Relaxed structures: I4/mcm Mo5Ge3(110) on Pm-3m CoGa(110)

2 cells of Mo5Ge3(110) on 6 of CoGa(110), with [001] along [1-11]; the film is strained by −0.1% and −0.8% in the plane and +0.5% along its normal. The learned potential PET-MAD placed the film on the substrate, for up to three pairs of terminations. DFT then relaxed up to 6 Å on each side of the interface, with the rest of the substrate held and the rest of the film rigid, and the same atoms of each slab alone.

The interface (36 Co, 36 Ga, 24 Ge and 40 Mo atoms), relaxed in r2SCAN+rVV10:
136
Lattice="2.8358 4.0104 0 -11.3431 8.0208 0 0 0 38.4" pbc="T T F"
Ga -4.256 4.011 6.708
Ga -1.42 4.011 6.708
Ga 1.416 4.011 6.708
Ga -9.927 8.021 6.708
Ga -7.092 8.021 6.708
Ga -4.256 8.021 6.708
Co -0.001 2.005 6.994
Co -5.672 6.016 6.994
Co -2.837 6.016 6.994
Co -0.001 6.016 6.994
Co -8.508 10.026 6.994
Co -5.672 10.026 6.994
Ga -1.419 2.003 8.882
Ga 1.417 2.003 8.882
Co -2.837 4.008 8.917
Co -0.001 4.008 8.917
Co 2.835 4.008 8.917
Ga -7.09 6.014 8.882
Ga -4.254 6.014 8.882
Ga -1.419 6.014 8.882
Co -8.508 8.018 8.917
Co -5.673 8.018 8.917
Co -2.837 8.018 8.917
Ga -7.09 10.024 8.882
Co -2.835 2.005 10.897
Co 0.001 2.005 10.897
Ga -4.254 4.01 10.875
Ga -1.418 4.01 10.875
Ga 1.418 4.01 10.875
Co -8.507 6.015 10.897
Co -5.671 6.015 10.897
Co -2.835 6.015 10.897
Ga -9.926 8.021 10.875
Ga -7.09 8.021 10.875
Ga -4.254 8.021 10.875
Co -8.507 10.025 10.897
Ga -1.431 2.012 12.905
Co -5.661 4.009 12.885
Co -2.831 4.013 12.914
Co -0.019 4.007 12.879
Ga -7.12 6.007 12.869
Ga -4.24 6.008 12.879
Ga -1.404 6.016 12.866
Co -11.333 8.032 12.889
Co -8.493 8.018 12.879
Co -5.685 8.008 12.89
Ga -9.909 10.029 12.889
Ga -7.09 10.026 12.893
Ga 1.356 4.016 14.844
Co -5.716 6.02 14.78
Co -2.774 6.008 14.831
Co 0.016 2.009 14.854
Co -0.048 6.017 14.881
Ga -9.829 8.013 14.889
Ga -4.23 8.019 14.883
Co -8.486 10.044 14.886
Co -5.683 10.003 14.888
Ga -4.252 3.971 14.986
Ga -1.468 4.02 15.02
Ga -7.126 8.062 14.975
Ga -4.256 5.973 16.595
Co -8.492 11.996 16.634
Ga -1.358 2.016 16.791
Ga -7.117 6.133 16.823
Co 0.018 4.094 16.92
Co -5.614 8.04 16.889
Co -2.909 8.055 17.016
Ga -9.896 9.999 16.973
Co -8.619 7.966 17.142
Co -3.018 3.868 17.201
Ga -7.244 10.002 17.471
Ga -1.715 5.953 17.56
Mo -0.071 0.229 18.884
Ge -4.14 8.834 18.944
Ge 0.186 3.052 19.007
Mo -4.42 6.117 19.01
Mo -2.354 1.818 19.104
Mo -6.678 7.745 19.076
Mo -9.155 9.581 19.814
Mo -4.867 3.594 19.885
Mo -1.847 4.423 19.872
Mo -8.868 6.441 19.868
Mo -0.525 2.013 21.347
Ge -3.575 5.67 21.333
Mo -6.241 6.002 21.319
Ge -10.667 7.657 21.279
Mo -4.818 8.016 21.335
Ge -3.169 2.368 21.389
Mo 0.893 4.011 21.351
Ge -7.445 8.413 21.375
Mo -4.961 3.639 22.631
Mo -1.788 4.402 22.646
Mo -8.885 6.411 22.646
Mo -9.228 9.653 22.666
Mo -0.116 0.212 23.72
Mo -2.321 1.781 23.744
Ge 0.177 3.018 23.681
Ge -6.921 5.009 23.671
Mo -4.398 6.231 23.741
Mo -6.586 7.783 23.735
Ge -3.36 4.005 24.804
Ge -1.94 6.009 24.796
Ge -9.029 8.014 24.796
Ge -7.614 10.02 24.804
Ge -1.231 0.995 25.938
Mo 1.278 2.226 25.871
Mo -0.909 3.775 25.867
Mo -5.812 4.231 25.871
Mo -7.999 5.78 25.867
Ge -5.485 7.01 25.938
Mo -3.196 2.38 26.907
Mo -3.522 5.621 26.907
Mo -10.612 7.626 26.907
Mo -7.45 8.396 26.907
Mo -0.528 1.989 28.288
Ge -4.974 3.64 28.268
Mo 0.903 4.011 28.289
Ge -1.743 4.362 28.265
Mo -6.187 6.016 28.289
Ge -8.832 6.367 28.265
Mo -4.782 8.004 28.288
Ge -9.228 9.656 28.268
Mo -3.164 2.358 29.633
Mo -3.552 5.642 29.637
Mo -10.642 7.647 29.637
Mo -7.417 8.373 29.633
Mo 1.312 2.204 30.617
Mo -0.939 3.795 30.613
Mo -5.778 4.21 30.617
Mo -8.029 5.8 30.613
Ge -1.229 0.994 30.773
Ge -5.482 7.01 30.773
Ge -3.359 4.005 31.747
Ge -1.938 6.008 31.747
Ge -9.027 8.014 31.747
Ge -7.613 10.02 31.747

The strained slab of I4/mcm Mo5Ge3(110) alone (24 Ge and 40 Mo atoms), relaxed in r2SCAN+rVV10:
64
Lattice="2.8358 4.0104 0 -11.3431 8.0208 0 0 0 25.92" pbc="T T F"
Ge 0.179 3.003 6.361
Ge -6.917 5.013 6.361
Mo -0.251 0.301 6.756
Mo -2.228 1.698 6.755
Mo -4.513 6.322 6.756
Mo -6.49 7.719 6.755
Mo -4.98 3.645 7.702
Mo -1.757 4.372 7.702
Mo -8.852 6.381 7.701
Mo -9.228 9.657 7.701
Mo -0.525 2.015 8.97
Ge -3.167 2.361 8.989
Mo 0.877 3.997 8.97
Ge -3.57 5.656 8.987
Mo -6.213 6.003 8.97
Ge -10.66 7.662 8.992
Mo -4.78 8.031 8.97
Ge -7.42 8.376 8.993
Mo -4.947 3.622 10.311
Mo -1.791 4.396 10.312
Mo -8.88 6.401 10.314
Mo -9.201 9.638 10.313
Ge 0.176 3.006 11.334
Ge -6.914 5.011 11.334
Mo -0.144 0.225 11.39
Mo -2.342 1.78 11.388
Mo -4.398 6.24 11.386
Mo -6.595 7.795 11.392
Ge -3.372 4.011 12.475
Ge -1.951 6.015 12.467
Ge -9.04 8.02 12.467
Ge -7.625 10.026 12.475
Mo 1.267 2.232 13.542
Mo -0.921 3.781 13.538
Mo -5.823 4.237 13.542
Mo -8.01 5.786 13.538
Ge -1.243 1.001 13.609
Ge -5.496 7.016 13.609
Mo -3.207 2.387 14.578
Mo -3.534 5.627 14.578
Mo -10.623 7.632 14.578
Mo -7.461 8.402 14.578
Ge -4.986 3.646 15.939
Ge -1.754 4.368 15.936
Ge -8.843 6.373 15.936
Ge -9.239 9.662 15.939
Mo -0.539 1.995 15.96
Mo 0.891 4.017 15.96
Mo -6.198 6.023 15.96
Mo -4.793 8.011 15.96
Mo -3.175 2.364 17.305
Mo -3.564 5.648 17.308
Mo -10.653 7.653 17.308
Mo -7.429 8.38 17.305
Mo 1.3 2.211 18.288
Mo -0.951 3.801 18.284
Mo -5.789 4.216 18.288
Mo -8.04 5.806 18.284
Ge -1.24 1 18.445
Ge -5.494 7.016 18.445
Ge -3.37 4.011 19.418
Ge -1.949 6.015 19.418
Ge -9.038 8.02 19.418
Ge -7.624 10.027 19.418

The interface (36 Co, 36 Ga, 24 Ge and 40 Mo atoms), relaxed in r2SCAN+rVV10:
136
Lattice="2.8358 4.0104 0 -11.3431 8.0208 0 0 0 38.4" pbc="T T F"
Ga -4.256 4.011 6.587
Ga -1.42 4.011 6.587
Ga 1.416 4.011 6.587
Ga -9.927 8.021 6.587
Ga -7.092 8.021 6.587
Ga -4.256 8.021 6.587
Co -0.001 2.005 6.873
Co -5.672 6.016 6.873
Co -2.837 6.016 6.873
Co -0.001 6.016 6.873
Co -8.508 10.026 6.873
Co -5.672 10.026 6.873
Ga -1.419 2.003 8.761
Ga 1.417 2.003 8.761
Co -2.837 4.008 8.796
Co -0.001 4.008 8.796
Co 2.835 4.008 8.796
Ga -7.09 6.014 8.761
Ga -4.254 6.014 8.761
Ga -1.419 6.014 8.761
Co -8.508 8.018 8.796
Co -5.673 8.018 8.796
Co -2.837 8.018 8.796
Ga -7.09 10.024 8.761
Co -2.835 2.005 10.776
Co 0.001 2.005 10.776
Ga -4.254 4.01 10.753
Ga -1.418 4.01 10.753
Ga 1.418 4.01 10.753
Co -8.507 6.015 10.776
Co -5.671 6.015 10.776
Co -2.835 6.015 10.776
Ga -9.926 8.021 10.753
Ga -7.09 8.021 10.753
Ga -4.254 8.021 10.753
Co -8.507 10.025 10.776
Ga -1.422 2.01 12.774
Co -5.666 4.016 12.79
Co -2.839 4.022 12.765
Co 0.001 4.012 12.754
Co 2.835 4.007 12.754
Ga -7.085 6.009 12.766
Ga -4.258 6.021 12.766
Ga -1.393 6.026 12.752
Co -8.504 8.008 12.765
Co -5.676 8.014 12.79
Ga -9.921 10.02 12.774
Ga -7.113 10.015 12.752
Co 0 2.004 14.741
Ga 1.418 4.01 14.734
Co -2.785 6.031 14.694
Co -5.722 10.009 14.694
Co -2.838 2.022 14.79
Ga -4.233 4.02 14.84
Ga -1.439 4.007 14.756
Co -5.671 6.015 14.778
Ga -9.903 8.022 14.756
Ga -7.109 8.01 14.84
Ga -4.253 8.02 14.832
Co -8.505 10.007 14.79
Co -0.011 4.02 16.64
Co -8.495 12.02 16.64
Ga -7.278 5.964 16.651
Ga -4.065 6.065 16.651
Ga 1.364 1.939 16.912
Ga -1.363 2.069 16.912
Co -2.786 3.986 16.885
Co -5.616 4.097 16.872
Ga -1.407 5.978 16.853
Co -5.726 7.932 16.873
Co -8.556 8.043 16.885
Ga -7.099 10.061 16.853
Ge 1.418 4.009 18.451
Ge -5.671 6.014 18.464
Ge -3.546 3.114 19.061
Ge -7.795 8.914 19.061
Mo -1.079 4.168 19.154
Mo -3.133 5.843 19.184
Mo -8.209 6.185 19.184
Mo -10.263 7.861 19.153
Mo -1.587 1.748 20.259
Mo 1.589 2.259 20.259
Mo -5.506 4.316 20.3
Mo -5.836 7.712 20.3
Ge 0.174 0.32 21.567
Ge -0.173 3.687 21.567
Mo -2.827 3.997 21.571
Ge -7.302 5.687 21.575
Mo -1.401 6.021 21.551
Ge -4.04 6.341 21.575
Mo -8.514 8.03 21.571
Mo -7.106 10.017 21.552
Mo -1.568 1.636 22.95
Mo 1.57 2.37 22.95
Mo -5.516 4.389 22.936
Mo -5.826 7.638 22.936
Ge -3.544 3.006 23.922
Ge -7.798 9.021 23.922
Mo -1.03 4.236 23.99
Mo -3.223 5.787 23.99
Mo -8.12 6.241 23.99
Mo -10.312 7.793 23.99
Ge 0.001 2.005 25.057
Ge 1.421 4.008 25.065
Ge -5.669 6.013 25.065
Ge -4.253 8.02 25.057
Mo -2.449 2.231 26.128
Mo -4.639 3.777 26.133
Mo -6.702 8.247 26.128
Mo -8.892 9.793 26.133
Ge -2.127 5.011 26.2
Ge -9.216 7.017 26.2
Mo 0.158 0.381 27.177
Mo -0.16 3.623 27.177
Mo -7.25 5.629 27.177
Mo -4.095 6.396 27.177
Ge -1.595 1.675 28.505
Ge 1.593 2.332 28.507
Ge -5.496 4.337 28.507
Ge -5.849 7.691 28.505
Mo -2.821 4.017 28.567
Mo -1.432 6.007 28.568
Mo -8.522 8.012 28.568
Mo -7.074 10.033 28.567
Mo 0.111 0.286 29.904
Mo -0.116 3.72 29.902
Mo -7.205 5.726 29.902
Mo -4.143 6.302 29.904
Mo -2.399 2.225 30.823
Mo -4.69 3.784 30.823
Mo -6.652 8.24 30.823
Mo -8.943 9.799 30.823
Ge -2.132 5.011 31.071
Ge -9.221 7.016 31.071
Ge 0.001 1.999 31.855
Ge -4.252 8.015 31.855

The strained slab of I4/mcm Mo5Ge3(110) alone (24 Ge and 40 Mo atoms), relaxed in r2SCAN+rVV10:
64
Lattice="2.8358 4.0104 0 -11.3431 8.0208 0 0 0 26.88" pbc="T T F"
Ge 1.417 4.007 6.656
Ge -5.672 6.012 6.656
Ge -3.545 3.005 7.409
Ge -7.798 9.021 7.409
Mo -0.992 4.233 7.693
Mo -3.262 5.786 7.693
Mo -8.082 6.239 7.693
Mo -10.352 7.792 7.693
Mo -1.501 1.713 8.607
Mo 1.5 2.292 8.607
Mo -5.59 4.297 8.607
Mo -5.754 7.729 8.607
Mo -2.857 3.999 9.93
Mo -1.397 6.022 9.929
Mo -8.486 8.027 9.929
Mo -7.11 10.015 9.931
Ge 0.186 0.317 9.992
Ge -0.187 3.688 9.993
Ge -7.277 5.693 9.993
Ge -4.067 6.332 9.992
Mo -1.575 1.637 11.291
Mo 1.575 2.367 11.291
Mo -5.515 4.372 11.291
Mo -5.829 7.652 11.291
Ge -3.545 3.005 12.302
Ge -7.798 9.02 12.302
Mo -1.031 4.235 12.371
Mo -3.224 5.787 12.37
Mo -8.12 6.24 12.371
Mo -10.313 7.792 12.37
Ge 0 2.003 13.438
Ge 1.42 4.006 13.446
Ge -5.67 6.012 13.446
Ge -4.254 8.019 13.438
Mo -2.45 2.23 14.509
Mo -4.639 3.776 14.513
Mo -6.703 8.246 14.509
Mo -8.893 9.792 14.513
Ge -2.128 5.01 14.58
Ge -9.217 7.016 14.58
Mo 0.157 0.38 15.558
Mo -0.161 3.622 15.557
Mo -7.25 5.628 15.557
Mo -4.096 6.395 15.558
Ge -1.596 1.674 16.886
Ge 1.592 2.331 16.887
Mo -2.821 4.016 16.948
Ge -5.497 4.336 16.887
Mo -1.433 6.006 16.949
Ge -5.85 7.69 16.886
Mo -8.522 8.011 16.949
Mo -7.075 10.032 16.948
Mo 0.11 0.285 18.284
Mo -0.117 3.719 18.283
Mo -7.206 5.724 18.283
Mo -4.144 6.301 18.284
Mo -2.399 2.224 19.203
Mo -4.691 3.783 19.204
Mo -6.653 8.239 19.203
Mo -8.944 9.798 19.204
Ge -2.132 5.01 19.451
Ge -9.222 7.015 19.451
Ge 0 1.998 20.236
Ge -4.253 8.014 20.236

The interface (36 Co, 36 Ga, 24 Ge and 40 Mo atoms), relaxed in r2SCAN+rVV10:
136
Lattice="2.8358 4.0104 0 -11.3431 8.0208 0 0 0 38.4" pbc="T T F"
Ga -4.256 4.011 6.836
Ga -1.42 4.011 6.836
Ga 1.416 4.011 6.836
Ga -9.927 8.021 6.836
Ga -7.092 8.021 6.836
Ga -4.256 8.021 6.836
Co -0.001 2.005 7.122
Co -5.672 6.016 7.122
Co -2.837 6.016 7.122
Co -0.001 6.016 7.122
Co -8.508 10.026 7.122
Co -5.672 10.026 7.122
Ga -1.419 2.003 9.011
Ga 1.417 2.003 9.011
Co -2.837 4.008 9.045
Co -0.001 4.008 9.045
Co 2.835 4.008 9.045
Ga -7.09 6.014 9.011
Ga -4.254 6.014 9.011
Ga -1.419 6.014 9.011
Co -8.508 8.018 9.045
Co -5.673 8.018 9.045
Co -2.837 8.018 9.045
Ga -7.09 10.024 9.011
Co -2.835 2.005 11.025
Co 0.001 2.005 11.025
Ga -4.254 4.01 11.003
Ga -1.418 4.01 11.003
Ga 1.418 4.01 11.003
Co -8.507 6.015 11.025
Co -5.671 6.015 11.025
Co -2.835 6.015 11.025
Ga -9.926 8.021 11.003
Ga -7.09 8.021 11.003
Ga -4.254 8.021 11.003
Co -8.507 10.025 11.025
Ga -1.426 2 12.992
Ga 1.399 1.998 13.019
Co -5.673 4.018 13.008
Co -2.82 4.023 13.009
Co -0.003 4.007 13.031
Co 2.821 3.998 13.034
Ga -7.075 6.028 12.992
Ga -4.253 6.029 13.012
Ga -1.407 6.021 13.011
Co -8.509 8.025 13.028
Co -5.665 8.036 13.025
Ga -7.085 10.026 13.02
Co -2.799 2.018 14.983
Co -0.084 1.976 14.986
Ga -4.24 4.044 14.98
Co -8.435 6.036 14.978
Co -2.817 6.05 14.974
Co -5.69 6.051 14.984
Ga -9.943 8.004 15.048
Co -8.528 10.006 14.98
Ga -1.392 4.004 15.074
Ga 1.359 3.984 15.096
Ga -7.055 8.027 15.074
Ga -4.264 8.051 15.061
Ga 1.214 1.929 16.921
Co -5.606 4.133 16.927
Ga -1.32 5.96 16.927
Ga -6.928 10.014 16.874
Co -2.891 4.08 16.953
Ga -4.272 6.143 16.964
Co -8.473 8.169 17.089
Co -8.579 11.79 17.08
Co -5.619 8.053 17.24
Ga -1.502 1.832 17.261
Co -0.104 3.858 17.301
Ga -7.057 6.091 17.273
Ge -4.328 3.701 18.856
Ge -9.95 7.829 18.91
Ge -8.51 9.813 18.931
Ge -2.827 5.621 18.977
Ge -5.02 8.741 19.543
Ge -0.718 2.834 19.578
Mo 1.72 4.074 19.707
Mo -5.382 6.011 19.686
Mo -7.443 7.521 19.736
Mo -0.363 5.494 19.813
Mo -2.702 4.056 20.95
Mo -3.099 7.42 20.911
Mo -10.195 9.461 20.896
Mo -6.879 10.152 20.891
Mo -1.459 1.77 22.135
Mo -0.047 3.759 22.139
Mo -7.138 5.767 22.105
Mo -5.709 7.789 22.128
Ge -4.532 5.424 22.156
Ge -1.274 6.09 22.198
Ge -8.325 8.142 22.163
Ge -8.76 11.459 22.155
Mo -3.059 7.392 23.546
Mo -10.127 9.401 23.549
Mo -6.973 10.18 23.54
Mo -2.729 4.144 23.57
Ge -0.755 2.762 24.514
Ge -5.008 8.778 24.514
Mo 1.761 3.992 24.582
Mo -0.433 5.543 24.583
Mo -5.328 5.997 24.582
Mo -7.522 7.548 24.583
Ge -2.88 5.771 25.649
Ge -9.97 7.776 25.649
Ge -4.301 3.767 25.657
Ge -8.554 9.782 25.657
Mo 0.334 1.992 26.734
Mo -1.844 3.534 26.729
Mo -3.92 8.007 26.734
Mo -6.098 9.549 26.729
Ge 0.663 4.768 26.774
Ge -6.426 6.773 26.774
Mo -4.47 5.389 27.782
Mo -1.293 6.148 27.782
Mo -8.382 8.153 27.782
Mo -8.724 11.405 27.782
Mo -1.468 1.752 29.148
Mo -0.039 3.775 29.148
Ge -2.697 4.132 29.113
Mo -7.129 5.78 29.148
Ge -3.065 7.405 29.118
Mo -5.722 7.767 29.148
Ge -10.155 9.41 29.118
Ge -6.951 10.148 29.113
Mo -4.519 5.429 30.442
Mo -1.236 6.11 30.44
Mo -8.326 8.115 30.44
Mo -8.773 11.445 30.442
Mo 0.234 2.067 31.332
Mo -1.747 3.466 31.331
Mo -4.02 8.082 31.332
Mo -6.001 9.482 31.331
Ge 0.669 4.768 31.619
Ge -6.42 6.774 31.619

The strained slab of I4/mcm Mo5Ge3(110) alone (24 Ge and 40 Mo atoms), relaxed in r2SCAN+rVV10:
64
Lattice="2.8358 4.0104 0 -11.3431 8.0208 0 0 0 25.92" pbc="T T F"
Ge -4.298 3.79 6.547
Ge -2.88 5.795 6.548
Ge -9.969 7.801 6.548
Ge -8.552 9.806 6.547
Ge -0.753 2.787 7.424
Ge -5.006 8.803 7.424
Mo 1.751 4.025 7.645
Mo -0.422 5.561 7.645
Mo -5.338 6.03 7.645
Mo -7.511 7.566 7.645
Mo -2.685 4.153 8.655
Mo -3.074 7.437 8.654
Mo -10.163 9.442 8.654
Mo -6.939 10.168 8.655
Mo -1.451 1.8 9.943
Mo -0.055 3.775 9.943
Mo -7.144 5.78 9.943
Mo -5.705 7.816 9.943
Ge -4.514 5.447 9.981
Ge -1.246 6.143 9.981
Ge -8.335 8.148 9.981
Ge -8.767 11.463 9.981
Mo -2.723 4.179 11.319
Mo -3.038 7.412 11.319
Mo -10.127 9.417 11.319
Mo -6.976 10.194 11.319
Ge -0.753 2.787 12.313
Ge -5.007 8.803 12.313
Mo 1.762 4.017 12.381
Mo -0.431 5.568 12.381
Mo -5.327 6.023 12.381
Mo -7.521 7.573 12.381
Ge -2.879 5.796 13.448
Ge -9.968 7.801 13.448
Ge -4.3 3.792 13.456
Ge -8.553 9.807 13.456
Mo 0.335 2.017 14.533
Mo -1.843 3.559 14.528
Mo -3.918 8.033 14.533
Mo -6.097 9.575 14.528
Ge 0.664 4.793 14.573
Ge -6.425 6.798 14.573
Mo -4.469 5.414 15.58
Mo -1.292 6.173 15.58
Mo -8.381 8.178 15.58
Mo -8.723 11.43 15.58
Mo -1.467 1.777 16.946
Mo -0.038 3.8 16.946
Ge -2.696 4.157 16.912
Mo -7.128 5.805 16.946
Ge -3.064 7.43 16.917
Mo -5.721 7.792 16.946
Ge -10.154 9.435 16.917
Ge -6.95 10.173 16.912
Mo -4.518 5.454 18.24
Mo -1.235 6.135 18.238
Mo -8.325 8.14 18.238
Mo -8.772 11.47 18.24
Mo 0.235 2.092 19.13
Mo -1.746 3.491 19.129
Mo -4.018 8.107 19.13
Mo -6 9.507 19.129
Ge 0.67 4.793 19.418
Ge -6.419 6.799 19.418
